Relaxed structures: amorphous SiO2/HfO2 with an oxide layer of 75% Mg and 25% Cs

Each slab has the added oxide between SiO2 below and HfO2 above. Learned potentials melted, quenched and relaxed it. DFT then relaxed only its middle, for up to 12 steps.

A slab (Cs2Hf24Mg6O103Si24), relaxed in r2SCAN:
159
Lattice="10.5 0 0 0 10.5 0 0 0 28" pbc="T T F"
O 5.556 5.339 5.003
O 2.915 6.08 5.03
O 3.831 10.454 5.043
O 4.749 7.971 5.124
O 6.627 9.704 5.147
O 1.243 9.675 5.277
Si 4.431 6.442 5.509
O 9.223 9.119 5.545
O 7.293 3.114 5.555
Si 5.069 9.499 5.582
O 1.045 4.351 5.664
O 0.517 7.113 5.662
Si 2.395 0.167 5.841
O 1.891 1.73 5.896
Si 1.555 5.878 5.92
O 9.864 2.401 5.967
Si 6.113 4.17 6.002
Si 0.204 8.68 6.054
Si 7.862 9.688 6.223
Si 0.844 2.901 6.4
Si 8.362 2.306 6.533
O 4.822 3.277 6.474
O 8.015 0.734 6.712
O 4.457 6.346 7.123
O 5.171 9.845 7.181
O 6.718 4.893 7.34
O 2.683 10.059 7.328
O 7.599 8.615 7.438
O 1.917 5.953 7.501
O 0.293 8.938 7.661
O 8.348 3.036 8.004
O 0.941 3.118 8.014
Si 4.509 2.993 8.054
Si 3.371 5.82 8.186
Si 4.021 10.445 8.163
O 3.85 1.557 8.253
Si 7.117 3.914 8.584
O 3.652 4.265 8.603
O 5.876 2.946 8.935
Si 8.189 8.217 8.894
O 9.655 7.178 8.993
Si 0.026 8.649 9.194
Si 0.157 3.382 9.42
O 3.602 6.613 9.542
O 9.107 9.427 9.527
O 3.89 9.728 9.599
O 10.123 4.896 9.72
O 9.571 2.228 9.847
O 7.652 4.752 9.834
O 7.464 7.151 9.81
Si 8.785 5.937 10.073
O 1.317 8.826 10.08
Si 2.776 9.271 10.748
O 1.052 3.015 10.806
Si 3.373 6.389 11.162
Si 10.143 2.196 11.39
O 2.051 5.622 11.445
O 9.209 6.329 11.648
O 3.329 7.983 11.566
O 2.615 10.442 11.785
O 10.112 0.714 11.927
O 4.66 5.689 11.905
Mg 0.443 4.83 12.025
Cs 3.822 2.674 12.255
O 9.536 3.333 12.339
O 8.278 8.829 12.483
O 6.606 3.98 12.787
O 6.866 6.686 12.774
Si 8.369 7.286 12.794
Si 5.91 5.389 12.927
Mg 1.19 0.277 12.977
Cs 5.407 9.326 12.971
Mg 8.886 10.464 13.243
Mg 8.154 3.23 13.67
O 1.297 1.94 13.821
O 0.841 4.887 13.959
O 7.742 1.307 14.199
O 10.487 9.831 14.199
O 8.985 7.035 14.295
O 5.398 5.435 14.489
O 4.761 0.716 14.972
Hf 0.94 3.206 15.163
O 9.233 4.046 15.276
Hf 10.42 5.993 15.321
O 4.222 7.521 15.46
O 1.101 7.741 15.524
Si 0.479 9.266 15.58
Hf 6.546 1.066 15.775
Si 5.225 6.309 15.811
O 2.75 2.821 15.935
O 1.843 10.003 16.138
Hf 3.443 1.02 16.512
O 1.342 5.075 16.526
Mg 7.959 8.129 16.509
O 6.751 9.775 16.508
O 6.551 6.776 16.658
Hf 2.887 8.203 16.734
O 9.772 9.176 16.685
O 0.075 2.495 16.946
O 5.134 2.122 17.042
O 4.586 5.41 17.007
Mg 3.104 4.235 17.236
O 9.543 5.896 17.18
O 7.687 2.119 17.284
Hf 8.97 3.796 17.309
O 4.128 9.607 17.395
O 2.283 7.079 18.149
O 2.612 1.311 18.303
O 7.314 4.391 18.37
Hf 0.806 5.762 18.545
O 7.803 8.685 18.497
Hf 5.867 9.354 18.49
Hf 5.893 5.764 18.612
Hf 6.187 2.539 18.67
Hf 9.631 9.295 18.729
Hf 1.055 2.326 18.755
O 2.033 4.107 18.825
O 10.016 4.018 19.09
O 5.125 7.585 19.123
O 5.523 0.655 19.195
O 10.148 0.667 19.181
O 4.916 4.082 19.17
O 10.282 7.535 19.215
O 0.947 2.348 20.819
O 6.197 2.348 20.817
O 0.949 5.848 20.821
O 6.199 5.85 20.818
O 0.952 9.343 20.823
O 6.199 9.346 20.819
O 8.92 2.347 21.011
O 3.671 2.356 21.012
O 3.67 5.859 21.014
O 8.921 5.851 21.014
O 8.923 9.348 21.014
O 3.671 9.354 21.014
Hf 4.786 0.604 21.3
Hf 10.037 0.599 21.301
Hf 4.786 4.107 21.3
Hf 10.036 4.099 21.301
Hf 4.788 7.605 21.303
Hf 10.04 7.6 21.306
Hf 7.448 2.347 22.401
Hf 2.2 2.354 22.402
Hf 7.451 5.849 22.403
Hf 2.2 5.855 22.406
Hf 7.452 9.348 22.403
Hf 2.203 9.352 22.407
O 0.905 0.604 22.776
O 3.347 0.606 22.825
O 6.153 0.602 22.775
O 8.596 0.598 22.825
O 0.904 4.105 22.776
O 3.347 4.106 22.826
O 6.154 4.103 22.775
O 8.596 4.097 22.824
O 0.909 7.599 22.782
O 3.352 7.607 22.833
O 6.159 7.6 22.777
O 8.601 7.6 22.831

A slab (Cs2Hf24Mg6O103Si24), relaxed in r2SCAN:
159
Lattice="10.5 0 0 0 10.5 0 0 0 28" pbc="T T F"
O 7.792 6.409 5.081
O 9.318 0.576 5.194
O 6.5 4.325 5.234
O 5.131 6.697 5.189
O 0.735 9.336 5.218
O 4.4 3.028 5.271
O 9.634 3.344 5.365
O 7.236 1.981 5.519
O 1.735 3.892 5.456
O 2.828 7.731 5.478
O 10.344 5.91 5.572
Si 6.416 5.857 5.655
Si 5.953 2.95 5.836
O 9.013 8.357 5.834
Si 8.843 1.992 5.855
Si 9.833 9.723 5.931
Si 0.259 4.372 5.975
Si 9.035 6.769 6.036
Si 2.049 9.017 6.076
Si 3.193 3.701 6.184
O 2.794 10.474 6.183
Si 3.943 6.858 6.291
O 3.531 5.275 6.665
O 3.059 2.506 7.306
O 6.294 5.914 7.285
O 9.304 1.963 7.424
O 5.747 2.725 7.425
Si 2.815 0.906 7.536
O 4.352 7.884 7.528
O 9.842 10.011 7.531
O 0.318 4.396 7.603
O 8.743 6.346 7.609
O 1.593 8.544 7.558
O 1.346 0.961 8.227
Si 10.226 0.905 8.258
O 3.918 0.04 8.421
Si 7.461 5.685 8.387
Si 2.802 7.779 8.396
O 7.516 4.09 8.704
O 2.123 6.288 8.665
Si 6.415 2.913 8.878
Si 1.1 5.012 8.924
O 7.21 1.584 9.377
O 1.935 3.756 9.611
O 7.204 6.585 9.711
O 9.773 0.958 9.84
O 3.081 8.418 9.838
O 10.467 5.425 10.006
O 5.388 3.289 10.089
Mg 4.28 10.031 10.198
Si 8.351 1.581 10.518
O 6.028 9.016 10.558
O 2.643 1.127 10.661
Si 2.26 2.693 10.815
Si 6.925 7.747 10.835
Mg 0.84 0.561 11.247
O 8.595 2.961 11.233
Mg 10.223 6.918 11.269
O 8.537 8.235 11.26
Mg 10.161 4.058 11.376
O 3.922 6.495 11.405
Si 2.937 7.81 11.376
O 7.931 0.442 11.633
O 0.884 2.58 11.704
Si 5.002 3.274 11.672
O 1.432 7.515 11.673
O 3.394 3.354 11.783
O 6.456 6.922 12.163
O 3.572 9.053 12.204
Si 8.737 9.587 12.227
O 10.276 9.934 12.361
O 5.595 1.966 12.459
O 5.447 4.607 12.499
Si 5.038 6.218 12.561
O 10.181 5.501 12.774
Hf 6.371 0.36 13.473
O 7.758 9.435 13.507
Cs 7.792 3.791 13.84
O 4.496 6.728 13.971
O 0.059 7.758 14.134
Mg 3.786 8.554 14.063
Si 0.17 6.098 14.199
Cs 2.111 2.662 14.362
O 5.022 9.968 14.614
O 1.572 5.651 14.816
Si 0.445 9.053 14.942
O 2.019 9.52 14.964
O 9.923 10.287 15.143
O 6.814 1.104 15.246
O 9.486 5.747 15.275
Mg 2.766 5.596 16.277
Hf 5.735 10.436 16.503
O 4.367 6.636 16.703
O 0.413 8.672 16.674
O 0.1 3.749 16.788
O 4.059 4.054 16.775
O 3.361 1.26 16.931
O 7.332 3.9 16.863
O 7.347 6.474 16.91
O 4.059 9.191 16.911
O 7.438 9.371 16.892
Hf 2.283 10.13 16.947
Hf 9.042 5.068 17.012
Hf 9.318 10.234 17.044
Hf 5.716 5.316 17.282
O 0.694 0.752 17.581
O 5.755 1.423 17.943
O 8.821 1.431 17.901
O 2.16 6.566 18.051
Hf 3.944 2.702 18.187
Hf 0.268 2.597 18.31
Hf 4.032 7.744 18.339
Hf 7.315 2.607 18.397
O 9.455 6.5 18.352
Hf 0.565 7.618 18.444
Hf 7.383 7.858 18.365
O 2.126 3.351 18.803
O 5.698 6.547 18.85
O 2.191 9.101 18.786
O 5.726 9.055 18.841
O 9.231 9.062 18.788
O 9.097 3.795 18.896
O 5.633 3.86 18.868
O 0.422 2.619 20.501
O 3.92 2.621 20.501
O 7.421 2.621 20.503
O 0.422 7.871 20.493
O 3.923 7.872 20.493
O 7.424 7.872 20.495
O 0.423 5.146 20.691
O 3.919 5.146 20.688
O 7.421 5.148 20.691
O 0.422 10.398 20.691
O 3.927 10.399 20.69
O 7.425 10.401 20.687
Hf 2.171 4.029 20.983
Hf 5.67 4.032 20.98
Hf 9.171 4.032 20.982
Hf 2.174 9.284 20.974
Hf 5.675 9.284 20.974
Hf 9.173 9.283 20.976
Hf 0.423 1.367 22.085
Hf 3.925 1.367 22.084
Hf 7.424 1.367 22.084
Hf 0.423 6.619 22.078
Hf 3.921 6.62 22.076
Hf 7.422 6.62 22.078
O 2.171 7.912 22.446
O 5.672 7.915 22.448
O 2.175 0.217 22.504
O 5.677 0.22 22.506
O 9.171 0.219 22.509
O 2.17 2.66 22.459
O 5.668 2.664 22.457
O 9.174 2.662 22.457
O 2.173 5.47 22.508
O 5.67 5.474 22.502
O 9.171 5.472 22.506
O 9.175 7.913 22.45

A slab (Cs2Hf24Mg6O103Si24), relaxed in r2SCAN:
159
Lattice="10.5 0 0 0 10.5 0 0 0 29" pbc="T T F"
O 3.676 7.601 5.385
O 3.082 10.198 5.518
O 5.307 5.463 5.6
O 2.122 2.226 5.681
O 2.661 4.949 5.675
O 0.123 4.007 5.876
O 5.762 9.239 5.891
Si 3.829 6.07 5.982
O 0.396 0.261 6.109
O 7.866 4.524 6.133
O 7.292 7.121 6.125
Si 4.127 9.036 6.064
O 8.884 2.026 6.234
Si 1.704 3.715 6.238
O 8.358 9.813 6.188
Si 1.979 0.696 6.257
Si 6.698 5.622 6.481
Si 9.169 3.607 6.559
Si 7.172 8.71 6.557
Si 9.377 0.523 6.687
O 3.804 6.419 7.564
O 4.008 9.13 7.68
O 1.901 3.538 7.84
O 2.336 0.606 7.852
O 6.119 5.39 8.032
O 9.402 3.874 8.144
O 7.287 8.563 8.191
O 9.405 0.626 8.313
O 8.967 6.445 8.427
Si 3.455 10.267 8.676
Si 4.685 5.792 8.755
Si 9.754 5.168 9.049
O 0.86 5.498 9.101
Si 8.414 7.812 9.102
O 4.608 0.813 9.198
Si 2.05 4.295 9.245
O 3.613 4.742 9.391
O 9.521 8.88 9.573
Si 9.556 0.011 9.82
O 5.053 6.706 10.019
O 2.793 9.584 9.971
O 0.542 0.376 10.242
O 7.785 7.217 10.421
Si 5.225 1.399 10.565
O 6.614 2.141 10.585
O 1.821 3.359 10.558
O 9.175 5.017 10.594
O 8.592 0.37 11.103
Si 1.738 10.168 11.076
O 4.288 2.642 11.162
Si 8.338 6.128 11.478
Si 5.63 6.824 11.512
O 4.974 0.153 11.596
Si 2.737 2.568 11.723
O 6.192 8.313 11.722
O 2.348 0.997 11.818
Mg 6.176 3.571 11.795
O 6.757 5.578 11.802
O 1.293 9.003 12.045
Cs 1.416 5.75 12.448
Si 5.732 9.611 12.513
O 4.467 6.646 12.615
O 9.151 6.853 12.617
Mg 10.072 8.554 12.705
Si 8.403 0.545 12.78
O 2.754 3.242 13.148
O 6.943 10.38 13.217
O 8.28 2.053 13.4
O 9.551 10.197 13.456
O 6.09 3.452 13.706
O 4.808 8.998 13.738
Si 4.19 7.427 14.07
Si 7.527 3.154 14.404
O 8.495 4.456 14.37
Mg 4.246 3.163 14.466
O 2.704 7.212 14.483
Cs 1.68 0.437 14.798
O 4.62 1.388 15.13
O 5.193 6.631 15.08
O 0.509 5.715 15.268
Hf 5.4 10.22 15.586
Hf 9.258 5.561 15.825
O 3.598 4.323 15.89
O 7.201 9.387 15.905
O 7.375 2.824 16.002
Mg 2.275 5.948 15.957
O 3.894 9.066 16.039
O 7.494 6.655 16.207
Si 5.916 6.42 16.481
O 5.759 5.041 17.351
O 9.592 7.229 17.351
Hf 7.786 8.406 17.463
O 9.208 4.494 17.575
O 2.158 7.502 17.582
O 5.59 7.584 17.583
O 5.422 10.312 17.67
Hf 3.82 3.861 17.783
O 2.01 4.965 17.772
O 9.318 9.768 17.771
O 1.996 10.028 17.826
Hf 7.218 3.539 17.909
Hf 3.797 8.893 17.997
Hf 0.497 8.563 18.144
O 2.56 2.393 18.245
Mg 0.675 3.587 18.291
O 5.39 2.657 18.448
O 7.697 1.821 18.773
O 0.136 1.84 18.929
O 7.624 7.23 19.196
Hf 9.151 0.567 19.305
Hf 5.812 0.842 19.271
Hf 1.96 0.857 19.289
Hf 9.186 5.95 19.281
Hf 2.248 6.206 19.344
Mg 5.674 6.586 19.524
O 3.843 7.505 19.515
O 0.403 7.268 19.605
O 7.575 4.607 19.668
O 3.839 4.825 19.66
O 7.343 10.005 19.739
O 3.884 10.373 19.683
O 0.378 4.735 19.822
O 0.408 9.927 19.806
O 2.149 0.679 21.406
O 5.649 0.682 21.4
O 9.14 0.681 21.402
O 2.151 5.93 21.41
O 5.653 5.933 21.412
O 9.143 5.931 21.414
O 2.154 3.402 21.599
O 5.65 3.404 21.604
O 9.149 3.405 21.602
O 2.152 8.652 21.601
O 5.655 8.651 21.605
O 9.151 8.651 21.602
Hf 0.402 4.518 21.891
Hf 3.902 4.518 21.892
Hf 7.4 4.521 21.895
Hf 0.401 9.766 21.887
Hf 3.904 9.765 21.886
Hf 7.402 9.767 21.886
Hf 2.151 1.929 22.989
Hf 5.65 1.927 22.989
Hf 9.148 1.931 22.988
Hf 2.153 7.181 22.994
Hf 5.654 7.18 22.998
Hf 9.151 7.182 22.998
O 0.394 0.634 23.358
O 3.904 0.631 23.359
O 7.397 0.634 23.36
O 0.402 3.074 23.411
O 3.899 3.074 23.418
O 7.4 3.076 23.418
O 0.403 5.884 23.365
O 3.902 5.884 23.367
O 7.399 5.884 23.376
O 0.402 8.327 23.416
O 3.903 8.326 23.416
O 7.404 8.329 23.42

A slab (Cs2Hf24Mg6O103Si24), relaxed in r2SCAN:
159
Lattice="10.5 0 0 0 10.5 0 0 0 29" pbc="T T F"
O 2.317 4.683 5.352
O 4.77 3.497 5.546
O 10.159 4.002 5.515
O 4.715 6.122 5.623
O 7.372 3.883 5.904
Si 3.841 4.795 5.945
O 1.594 2.268 6.126
Si 1.159 3.825 6.141
O 6.919 7.622 6.157
O 6.469 1.469 6.378
Si 6.066 3.047 6.429
O 2.811 0.039 6.498
Si 8.874 3.632 6.466
O 8.157 9.908 6.499
Si 5.41 7.195 6.633
O 4.389 8.449 6.701
O 8.982 2.022 6.76
O 9.612 7.793 6.913
Si 8.081 8.376 7.04
Si 7.846 0.887 7.055
Si 2.26 1.358 7.275
Si 3.17 9.232 7.392
O 3.602 4.779 7.544
O 1.856 8.238 7.558
O 1.033 4.197 7.728
O 8.996 4.578 7.789
O 5.712 3.369 8.001
Si 0.318 7.854 8.034
O 3.384 2.216 8.087
O 5.585 6.609 8.148
O 1.217 0.791 8.378
Si 4.162 3.597 8.486
O 7.768 0.681 8.641
Si 10.361 4.846 8.642
O 7.567 8.204 8.6
O 0.245 6.421 8.807
O 3.718 9.927 8.768
O 10.392 9.069 9.01
Si 6.381 7.403 9.309
Si 0.696 10.437 9.698
O 5.637 0.55 10.017
O 3.89 3.978 10.027
O 5.324 8.365 10.006
Si 7.219 0.877 10.144
O 10.217 4.066 10.055
Si 4.642 9.819 10.087
O 0.074 1.34 10.449
O 6.862 6.482 10.54
O 7.441 2.285 10.799
O 1.523 9.677 10.816
O 7.884 10.115 10.933
Cs 2.729 6.837 11.001
O 3.378 1.55 11.052
Si 0.204 2.839 11.06
Si 3.288 3.121 11.284
O 1.703 3.431 11.476
O 4.01 9.661 11.582
Mg 7.924 3.537 12.057
Si 7.185 6.782 12.104
Si 3.593 0.541 12.345
O 8.274 7.948 12.313
O 9.782 2.877 12.411
Si 8.4 9.575 12.351
O 4.216 3.568 12.553
O 7.728 5.375 12.637
O 9.907 10.039 12.669
Mg 1.244 9.562 12.793
O 4.974 1.073 13.046
O 5.871 7.123 13.078
O 2.357 0.533 13.314
Mg 9.48 1.245 13.45
Si 5.035 2.567 13.62
O 7.61 10.317 13.553
O 6.588 3.104 13.779
Mg 6.641 4.975 14.183
O 1.428 8.429 14.394
Si 5.697 7.455 14.718
O 4.245 2.71 14.997
O 7.177 8.008 15.185
O 4.592 8.487 15.223
O 9.004 1.446 15.323
O 5.477 5.965 15.343
O 8.237 4.788 15.367
Cs 1.227 3.885 15.45
Hf 7.851 10.165 15.604
Si 0.586 8.329 15.73
O 9.553 8.939 15.666
Hf 8.672 6.722 15.911
O 6.46 1.217 15.968
Hf 7.753 2.883 16.038
O 0.15 6.766 16.072
Hf 4.652 1.829 16.787
Mg 4.613 5.008 16.922
Hf 3.571 8.593 16.947
O 6.048 3.516 17.035
O 1.452 9.021 17.017
O 3.759 0.109 17.31
O 3.377 3.397 17.274
O 3.347 6.589 17.335
O 7.652 9.94 17.522
O 8.066 6.587 17.652
O 8.405 3.058 17.898
O 0.963 3.004 18.494
O 4.532 8.454 18.687
O 4.818 1.991 18.936
O 5.028 5.022 18.958
Hf 1.044 9.863 19.004
O 10.075 0.758 19.145
Hf 6.478 3.347 19.071
O 9.982 8.6 19.093
Hf 2.821 3.09 19.154
Hf 3.792 6.542 19.324
Hf 8.372 10.149 19.299
Hf 9.77 3.227 19.387
O 10.087 5.145 19.371
Hf 8.987 6.795 19.382
Mg 4.141 10.46 19.459
O 2.343 1.061 19.733
O 7.426 1.491 19.809
O 2.474 4.976 19.825
O 2.205 8.449 19.799
O 7.564 4.786 19.87
O 7.577 8.332 19.892
O 3.592 3.131 21.441
O 8.843 3.128 21.444
O 3.588 6.639 21.438
O 8.84 6.628 21.443
O 3.594 10.13 21.436
O 8.845 10.123 21.444
O 1.067 3.132 21.632
O 6.319 3.13 21.638
O 1.063 6.632 21.632
O 6.314 6.63 21.635
O 1.068 10.131 21.631
O 6.319 10.129 21.637
Hf 2.184 1.381 21.922
Hf 7.434 1.379 21.93
Hf 2.181 4.883 21.923
Hf 7.431 4.882 21.928
Hf 2.183 8.381 21.92
Hf 7.433 8.38 21.928
Hf 4.847 3.129 23.025
Hf 10.099 3.128 23.025
Hf 4.844 6.631 23.023
Hf 10.097 6.63 23.024
Hf 4.847 10.128 23.022
Hf 10.102 10.127 23.024
O 0.748 1.378 23.445
O 3.556 1.382 23.393
O 8.808 1.381 23.399
O 0.746 4.88 23.447
O 3.552 4.885 23.394
O 8.806 4.882 23.398
O 0.748 8.38 23.447
O 3.555 8.386 23.394
O 5.995 8.378 23.45
O 8.806 8.379 23.401
O 5.996 1.379 23.45
O 5.993 4.88 23.451

A slab (Cs2Hf24Mg6O103Si24), relaxed in r2SCAN:
159
Lattice="10.5 0 0 0 10.5 0 0 0 29" pbc="T T F"
O 1.498 8.148 5.376
O 4.139 8.991 5.505
O 9.318 9.075 5.478
O 6.758 9.815 5.745
O 3.448 6.298 5.796
Si 2.994 7.885 5.979
Si 0.307 8.926 6.167
O 0.81 10.486 6.27
Si 5.265 9.789 6.432
Si 8.231 9.89 6.404
O 5.073 0.924 6.606
O 8.931 0.849 6.795
O 4.364 3.748 6.836
O 0.397 2.699 7.048
Si 3.603 5.219 7.056
Si 0.012 1.104 7.159
Si 4.455 2.186 7.443
O 2.082 4.79 7.487
O 2.952 1.601 7.642
O 2.825 8.132 7.587
O 10.45 8.149 7.585
O 5.263 8.869 7.809
O 8.076 9.159 7.837
Si 1.056 3.74 8.157
O 4.382 6.175 8.164
O 8.307 6.559 8.256
Si 4.171 7.804 8.445
Si 9.045 8.014 8.415
O 0.596 0.721 8.657
O 5.297 2.321 8.842
Si 2.056 1.378 8.975
O 6.665 4.502 8.957
O 10.365 4.466 8.963
O 1.82 2.94 9.366
Si 7.418 5.881 9.441
Si 6.452 3.054 9.698
O 7.516 1.795 9.885
O 4.232 8.182 10
O 9.392 8.152 9.997
O 6.526 7.086 10.08
O 2.591 0.557 10.291
Si 10.028 5.034 10.425
O 1.366 8.748 10.487
O 6.335 9.849 10.495
O 8.477 5.451 10.588
O 0.533 6.267 10.692
Si 5.715 8.355 10.709
Si 7.289 0.59 11.01
Si 0.131 7.826 11.039
O 6.101 3.617 11.156
Si 1.998 9.946 11.352
O 10.22 3.917 11.544
O 8.651 10.324 11.475
O 6.668 1.422 12.258
O 5.429 8.094 12.268
O 0.81 0.016 12.371
O 3.041 9.346 12.432
Cs 2.858 5.219 12.514
Si 6.428 3.016 12.649
O 10.478 7.987 12.619
Si 9.669 0.199 12.684
O 9.529 1.773 12.703
Si 9.52 3.334 12.874
O 7.928 3.702 13.172
Si 4.363 8.839 13.3
O 5.221 3.552 13.495
O 5.095 10.216 13.681
O 0.092 3.798 14.008
O 9.395 10.027 14.129
Mg 0.8 9.181 14.169
Cs 7.757 6.957 14.384
O 3.995 7.748 14.385
O 6.671 1.665 14.895
Si 5.357 0.694 14.963
O 4.04 1.604 15.185
Mg 4.428 3.581 15.279
O 9.39 1.988 15.477
Si 10.347 3.239 15.53
Mg 8.164 0.546 15.552
Mg 7.489 3.336 15.642
O 2.949 4.948 15.697
O 1.865 9.783 15.755
O 5.944 4.561 16.024
Mg 3.924 6.664 15.956
O 5.891 10.097 16.045
Mg 2.39 1.199 16.067
O 9.31 4.381 16.083
O 1.224 2.941 16.354
O 3.974 8.283 17.507
O 7.958 0.498 17.592
O 4.076 3.14 17.584
Hf 2.388 4.426 17.592
O 3.685 0.402 17.706
O 7.475 3.168 17.702
O 0.342 8.226 17.67
O 0.489 0.322 17.839
O 4.072 5.72 17.81
O 7.489 8.51 17.803
Hf 2.125 9.437 17.79
O 0.516 5.345 17.88
O 7.514 5.737 17.895
Hf 5.619 9.519 17.939
Hf 5.758 4.375 18.055
Hf 9.109 4.495 18.117
Hf 9.292 9.502 18.26
O 2.09 2.838 19.033
Hf 7.538 1.709 19.175
Hf 3.934 1.752 19.194
O 9.441 2.823 19.207
Hf 0.529 6.869 19.289
Hf 3.934 7.001 19.345
Hf 0.576 1.586 19.386
Hf 7.43 7.083 19.364
O 2.207 8.109 19.386
O 5.782 0.336 19.505
O 5.744 2.809 19.464
O 5.652 8.138 19.504
O 2.3 5.588 19.715
O 9.253 8.092 19.667
O 2.254 0.347 19.8
O 9.229 0.326 19.819
O 5.75 5.609 19.782
O 9.255 5.615 19.805
O 0.507 1.5 21.427
O 3.992 1.492 21.422
O 7.512 1.494 21.427
O 0.509 6.749 21.422
O 4.008 6.745 21.425
O 7.49 6.748 21.427
O 0.502 4.226 21.625
O 4.001 4.216 21.609
O 7.497 4.222 21.615
O 0.507 9.472 21.614
O 4.005 9.468 21.616
O 7.509 9.472 21.624
Hf 2.256 0.089 21.908
Hf 5.755 0.083 21.906
Hf 9.259 0.091 21.914
Hf 2.255 5.339 21.906
Hf 5.747 5.341 21.91
Hf 9.25 5.337 21.907
Hf 0.503 2.753 23.011
Hf 3.999 2.752 23.003
Hf 7.5 2.755 23.005
Hf 0.507 8.005 23.005
Hf 4.004 8.001 23.009
Hf 7.503 8.001 23.011
O 2.251 1.461 23.383
O 5.75 1.461 23.37
O 9.257 1.463 23.385
O 2.257 3.903 23.434
O 5.747 3.902 23.434
O 9.245 3.902 23.433
O 2.257 6.712 23.377
O 5.75 6.709 23.388
O 9.252 6.712 23.374
O 2.254 9.154 23.435
O 5.754 9.151 23.436
O 9.259 9.151 23.437

A slab (Cs2Hf24Mg6O103Si24), relaxed in r2SCAN:
159
Lattice="10.5 0 0 0 10.5 0 0 0 29" pbc="T T F"
O 9.98 6.447 5.358
O 8.835 9.25 5.378
O 1.002 4.284 5.704
O 8.344 1.584 5.785
Si 9.176 7.733 5.996
O 3.7 4.014 6.121
O 8.813 4.104 6.099
O 4.013 0.08 6.159
O 2.123 1.965 6.224
Si 10.143 5.045 6.198
O 7.734 7.048 6.188
O 5.351 8.254 6.152
Si 8.335 0.041 6.307
O 6.27 3.27 6.37
Si 2.203 3.553 6.529
Si 7.845 2.907 6.62
O 1.362 9.98 6.583
O 6.756 10.362 6.647
O 5.545 5.747 6.739
Si 2.582 0.539 6.812
Si 5.262 9.753 6.775
Si 5.084 4.227 6.938
Si 6.294 7.138 6.869
O 10.095 8.07 7.293
O 9.394 0.018 7.562
Si 0.196 9.522 7.648
O 10.331 5.324 7.8
O 1.98 3.914 8.118
O 7.871 2.614 8.235
O 2.798 0.661 8.411
O 6.611 7.559 8.416
O 4.989 9.603 8.362
O 4.756 4.007 8.507
Si 0.583 4.335 8.847
O 10.26 2.956 9.02
O 0.914 9.46 9.097
Si 6.064 8.821 9.229
Si 8.785 2.745 9.648
Si 2.006 10.461 9.706
O 7.314 9.643 9.753
Si 4.965 4.072 10.118
O 1.115 5.223 10.091
O 5.7 5.574 10.292
O 8.855 1.345 10.49
O 5.222 8.197 10.574
O 2.867 9.429 10.627
O 1.049 0.821 10.735
O 5.938 2.981 10.685
O 3.451 4.09 10.81
O 8.8 3.851 10.888
Si 7.992 9.088 11.144
O 9.569 9.464 11.091
Si 6.116 6.782 11.212
O 7.584 7.48 11.176
O 4.889 0.318 11.324
Si 10.034 0.553 11.323
Si 1.992 4.59 11.323
Si 4.258 9.423 11.446
Mg 6.306 1.47 11.765
O 0.848 3.566 11.906
Si 9.803 4.237 12.19
O 7.289 9.934 12.297
O 2.261 5.697 12.494
O 9.833 5.806 12.49
O 5.556 6.516 12.676
O 9.943 0.797 12.924
Cs 0.893 8.264 12.945
O 4.121 8.68 12.871
O 6.998 1.756 13.534
O 9.501 3.648 13.698
Si 4.817 7.462 13.762
Hf 8.167 0.118 14.043
Si 2.563 5.495 14.094
O 3.259 4.103 14.336
Mg 9.792 5.533 14.429
O 8.848 8.728 14.359
Mg 10.408 2.121 14.52
O 3.545 6.75 14.455
O 5.832 7.944 14.853
O 1.246 5.713 15.072
O 1.61 1.722 15.321
O 4.875 1.978 15.394
Hf 6.746 2.467 15.391
O 8.784 1.468 15.5
Cs 3.262 9.682 15.663
O 7.058 10.214 15.692
Hf 3.121 2.776 15.841
O 6.769 4.412 15.835
O 8.656 6.209 15.84
Hf 7.624 8.198 15.786
Si 7.601 5.429 16.805
O 0.41 7.714 17.093
Hf 1.528 6.135 17.203
O 2.786 4.231 17.292
O 6.69 6.735 17.295
O 6.83 2.045 17.418
O 10.183 2.156 17.511
O 3.284 7.036 17.549
O 8.395 8.928 17.48
Hf 8.54 0.637 17.611
O 3.432 1.704 17.656
Mg 4.942 6.18 18.009
Mg 5.321 0.726 18.083
Mg 1.248 0.958 18.088
O 8.086 4.572 18.113
O 4.965 9.329 18.134
O 0.371 5.076 18.343
O 2.111 9.79 18.408
O 10.096 10.391 18.633
O 5.112 4.435 18.739
O 7.106 0.006 18.913
Hf 10.317 8.44 18.861
Hf 3.435 3.2 18.974
Hf 10.198 3.391 18.999
Hf 3.31 8.468 19.042
Hf 6.83 8.562 19.03
Hf 6.752 3.291 19.072
O 8.508 2.282 19.545
O 1.52 2.433 19.49
O 1.527 7.376 19.548
O 5.109 2.054 19.574
O 5.169 7.33 19.605
O 8.589 7.552 19.58
O 3.313 3.382 21.184
O 6.818 3.386 21.186
O 10.315 3.383 21.181
O 3.329 8.636 21.192
O 6.824 8.637 21.197
O 10.32 8.633 21.193
O 3.32 0.86 21.382
O 6.82 0.863 21.388
O 10.32 0.859 21.375
O 3.32 6.112 21.379
O 6.819 6.113 21.386
O 10.32 6.112 21.38
Hf 1.569 1.977 21.666
Hf 5.069 1.978 21.672
Hf 8.571 1.978 21.669
Hf 1.571 7.228 21.674
Hf 5.071 7.229 21.678
Hf 8.571 7.231 21.679
Hf 3.316 4.642 22.765
Hf 6.818 4.643 22.77
Hf 10.318 4.641 22.764
Hf 3.321 9.894 22.773
Hf 6.821 9.895 22.777
Hf 10.322 9.896 22.771
O 1.566 3.353 23.134
O 5.067 3.352 23.14
O 8.569 3.354 23.138
O 1.573 8.603 23.143
O 5.072 8.605 23.148
O 1.568 0.545 23.197
O 5.068 0.545 23.202
O 8.575 0.546 23.199
O 1.569 5.792 23.195
O 5.066 5.792 23.201
O 8.571 5.793 23.199
O 8.572 8.604 23.151
